Relaxed crystal structures

Sc5As2 (C2/c), relaxed in r2SCAN:
{"group": "C2/c", "cell": {"a": 14.562, "b": 5.879, "c": 7.055, "beta": 97.15}, "sites": [["Sc", "4e", 0, 0.127, 0.25], ["Sc", "8f", 0.0927, 0.3929, 0.9265], ["Sc", "8f", 0.2259, 0.0926, 0.3162], ["As", "8f", 0.105, 0.1781, 0.5872]]}

Sc3As2Se (Pmmn), relaxed in r2SCAN:
{"group": "Pmmn", "origin": 2, "cell": {"a": 3.871, "b": 5.463, "c": 11.635}, "sites": [["Sc", "2a", 0.25, 0.25, 0.093], ["Sc", "2a", 0.25, 0.25, 0.4179], ["Sc", "2a", 0.25, 0.25, 0.741], ["Se", "2b", 0.25, 0.75, 0.0817], ["As", "2b", 0.25, 0.75, 0.4172], ["As", "2b", 0.25, 0.75, 0.7499]]}
